Relaxed crystal structures

Y2CuHfO6 (P4/mmm), relaxed in r2SCAN:
{"group": "P4/mmm", "cell": {"a": 3.545, "c": 10.644}, "sites": [["Y", "2g", 0, 0, 0.258], ["Cu", "1c", 0.5, 0.5, 0], ["Hf", "1d", 0.5, 0.5, 0.5], ["O", "2h", 0.5, 0.5, 0.1646], ["O", "4i", 0, 0.5, 0.3815]]}

Y2CuHfO6 (P21/c), relaxed in r2SCAN:
{"group": "P2_1/n", "cell": {"a": 5.454, "b": 5.87, "c": 7.532, "beta": 90.34}, "sites": [["Y", "4e", 0.986, 0.072, 0.2489], ["Cu", "2b", 0.5, 0, 0], ["Hf", "2c", 0, 0.5, 0], ["O", "4e", 0.1223, 0.4483, 0.2596], ["O", "4e", 0.6872, 0.3286, 0.0619], ["O", "4e", 0.1725, 0.1925, 0.9407]]}

Y2CuHfO6 (C2/m), relaxed in r2SCAN:
{"group": "C2/m", "cell": {"a": 12.231, "b": 3.411, "c": 6.33, "beta": 98.98}, "sites": [["Cu", "2a", 0, 0, 0], ["Hf", "2d", 0, 0.5, 0.5], ["Y", "4i", 0.2334, 0, 0.7521], ["O", "4i", 0.0257, 0, 0.708], ["O", "4i", 0.1655, 0, 0.0772], ["O", "4i", 0.166, 0.5, 0.5278]]}

Y2CuHfO6 (Ibca), relaxed in r2SCAN:
{"group": "Ibca", "cell": {"a": 10.698, "b": 9.307, "c": 10.602}, "sites": [["Hf", "8b", 0.25, 0.25, 0.25], ["Cu", "8c", 0.9918, 0, 0.25], ["Y", "8d", 0.25, 0.977, 0], ["Y", "8e", 0, 0.25, 0.9511], ["O", "16f", 0.3538, 0.2198, 0.4076], ["O", "16f", 0.3748, 0.4003, 0.1593], ["O", "16f", 0.1363, 0.4009, 0.3523]]}

Y2CuHfO6 (Pmc21), relaxed in r2SCAN:
{"group": "Pmc2_1", "cell": {"a": 10.92, "b": 6.149, "c": 11.857}, "sites": [["Y", "2a", 0, 0.0026, 0], ["Y", "2b", 0.5, 0.4987, 0.0031], ["Y", "4c", 0.1669, 0.4961, 0.5399], ["Y", "4c", 0.3332, 0.0019, 0.0415], ["Cu", "2a", 0, 0.3578, 0.7714], ["Cu", "4c", 0.3334, 0.3565, 0.7757], ["Hf", "2b", 0.5, 0.1811, 0.2741], ["Hf", "4c", 0.1669, 0.1833, 0.2739], ["O", "2a", 0, 0.0464, 0.301], ["O", "2a", 0, 0.309, 0.6094], ["O", "2a", 0, 0.3609, 0.9342], ["O", "2b", 0.5, 0.1384, 0.4435], ["O", "2b", 0.5, 0.19, 0.1022], ["O", "2b", 0.5, 0.4968, 0.3006], ["O", "4c", 0.1518, 0.1528, 0.1031], ["O", "4c", 0.1671, 0.4995, 0.2526], ["O", "4c", 0.1823, 0.1762, 0.4441], ["O", "4c", 0.3212, 0.3252, 0.9376], ["O", "4c", 0.3331, 0.0437, 0.2518], ["O", "4c", 0.3455, 0.3441, 0.6128]]}

Y2CuHfO6 (Pc), relaxed in r2SCAN:
{"group": "Pc", "cell": {"a": 8.33, "b": 5.341, "c": 5.424, "beta": 88.17}, "sites": [["Hf", "2a", 0.5, 0.2805, 0.25], ["Cu", "2a", 0.0021, 0.249, 0.215], ["Y", "2a", 0.7944, 0.2616, 0.6741], ["Y", "2a", 0.2259, 0.2258, 0.7693], ["O", "2a", 0.638, 0.5453, 0.4681], ["O", "2a", 0.3418, 0.5154, 0.0034], ["O", "2a", 0.7095, 0.0967, 0.3162], ["O", "2a", 0.3939, 0.0102, 0.0168], ["O", "2a", 0.0397, 0.047, 0.5107], ["O", "2a", 0.9866, 0.5494, 0.4158]]}

Y2CuHfO6 (C2/c), relaxed in r2SCAN:
{"group": "C2/c", "cell": {"a": 17.895, "b": 5.423, "c": 5.436, "beta": 110.44}, "sites": [["Hf", "4e", 0, 0.2909, 0.25], ["Cu", "4d", 0.25, 0.25, 0.5], ["Y", "8f", 0.1434, 0.2428, 0.8725], ["O", "8f", 0.0751, 0.5416, 0.5876], ["O", "8f", 0.0806, 0.0587, 0.4854], ["O", "8f", 0.2515, 0.0416, 0.7987]]}

Y2CuHfO6 (P21/c), relaxed in r2SCAN:
{"group": "P2_1/c", "cell": {"a": 8.287, "b": 5.281, "c": 5.575, "beta": 90.79}, "sites": [["Hf", "2a", 0, 0, 0], ["Cu", "2b", 0.5, 0, 0], ["Y", "4e", 0.2856, 0.9763, 0.5708], ["O", "4e", 0.2208, 0.1541, 0.9285], ["O", "4e", 0.0982, 0.7035, 0.7917], ["O", "4e", 0.4603, 0.6958, 0.804]]}

Y2CuHfO6 (P21/m), relaxed in r2SCAN:
{"group": "P2_1/m", "cell": {"a": 8.336, "b": 7.608, "c": 7.617, "beta": 86.35}, "sites": [["Hf", "2a", 0, 0, 0], ["Hf", "2c", 0, 0, 0.5], ["Cu", "2b", 0.5, 0, 0], ["Cu", "2d", 0.5, 0, 0.5], ["Y", "2e", 0.7454, 0.25, 0.8099], ["Y", "2e", 0.2954, 0.25, 0.2916], ["Y", "2e", 0.3124, 0.25, 0.7707], ["Y", "2e", 0.7426, 0.25, 0.2953], ["O", "2e", 0.0436, 0.25, 0.8998], ["O", "2e", 0.5143, 0.25, 0.4458], ["O", "2e", 0.4326, 0.25, 0.0324], ["O", "2e", 0.8985, 0.25, 0.5371], ["O", "4f", 0.2263, 0.0595, 0.5741], ["O", "4f", 0.7665, 0.0697, 0.0657], ["O", "4f", 0.0837, 0.062, 0.2458], ["O", "4f", 0.556, 0.0499, 0.7483]]}

Y2CuHfO6 (P21/c), relaxed in r2SCAN:
{"group": "P2_1/c", "cell": {"a": 16.673, "b": 5.34, "c": 5.431, "beta": 88.54}, "sites": [["Hf", "4e", 0.0683, 0.0315, 0.2423], ["Y", "4e", 0.2162, 0.0098, 0.6639], ["Cu", "4e", 0.3194, -0.0015, 0.2053], ["Y", "4e", 0.4317, 0.9822, 0.7533], ["O", "4e", 0.0169, 0.7424, 0.0143], ["O", "4e", 0.134, 0.2945, 0.4576], ["O", "4e", 0.1707, 0.8464, 0.3063], ["O", "4e", 0.3335, 0.797, 0.5026], ["O", "4e", 0.3095, 0.296, 0.4091], ["O", "4e", 0.492, 0.2484, 1.0052]]}

Y2CuHfO6 (P21/c), relaxed in r2SCAN:
{"group": "P2_1/c", "cell": {"a": 33.604, "b": 5.351, "c": 5.424, "beta": 95.73}, "sites": [["Hf", "4e", 0.0409, 0.9575, 0.8561], ["Hf", "4e", 0.1075, 0.0372, 0.3863], ["Y", "4e", 0.1816, 0.0078, 0.8572], ["Y", "4e", 0.2889, 0.9835, 0.0264], ["Y", "4e", 0.3572, 0.0155, 0.5727], ["Y", "4e", 0.4657, 0.9857, 0.7269], ["Cu", "4e", 0.2328, -0.0015, 0.437], ["Cu", "4e", 0.4115, -0.0003, 0.1502], ["O", "4e", 0.0104, 0.6662, 0.6705], ["O", "4e", 0.0661, 0.268, 0.1257], ["O", "4e", 0.0823, 0.7509, 0.1136], ["O", "4e", 0.1403, 0.2975, 0.6159], ["O", "4e", 0.159, 0.8495, 0.48], ["O", "4e", 0.2398, 0.7971, 0.7402], ["O", "4e", 0.2281, 0.2962, 0.637], ["O", "4e", 0.3194, 0.2482, 0.3029], ["O", "4e", 0.3266, 0.7514, 0.2965], ["O", "4e", 0.4069, 0.2055, 0.8531], ["O", "4e", 0.416, 0.7051, 0.9476], ["O", "4e", 0.4968, 0.2485, 0.004]]}

Y2CuHfO6 (Pbcn), relaxed in r2SCAN:
{"group": "Pbcn", "cell": {"a": 5.339, "b": 5.522, "c": 16.624}, "sites": [["Cu", "4a", 0, 0, 0], ["Hf", "4c", 0, 0.0286, 0.25], ["Y", "8d", 0.9778, 0.5683, 0.1071], ["O", "8d", 0.169, 0.9139, 0.1475], ["O", "8d", 0.7178, 0.7857, 0.194], ["O", "8d", 0.6991, 0.8024, 0.0165]]}

Y2CuHfO6 (P21/c), relaxed in r2SCAN:
{"group": "P2_1/c", "cell": {"a": 8.593, "b": 10.611, "c": 5.348, "beta": 89.93}, "sites": [["Y", "4e", 0.0825, 0.1442, 0.0383], ["Y", "4e", 0.336, 0.6077, 0.5361], ["Cu", "4e", 0.1395, 0.6184, 0.021], ["Hf", "4e", 0.3971, 0.142, 0.4704], ["O", "4e", 0.1068, 0.7226, 0.7231], ["O", "4e", 0.127, 0.5312, 0.3291], ["O", "4e", 0.2193, 0.0236, 0.3322], ["O", "4e", 0.2495, 0.2277, 0.7496], ["O", "4e", 0.4579, 0.746, 0.2839], ["O", "4e", 0.4708, 0.0035, 0.738]]}
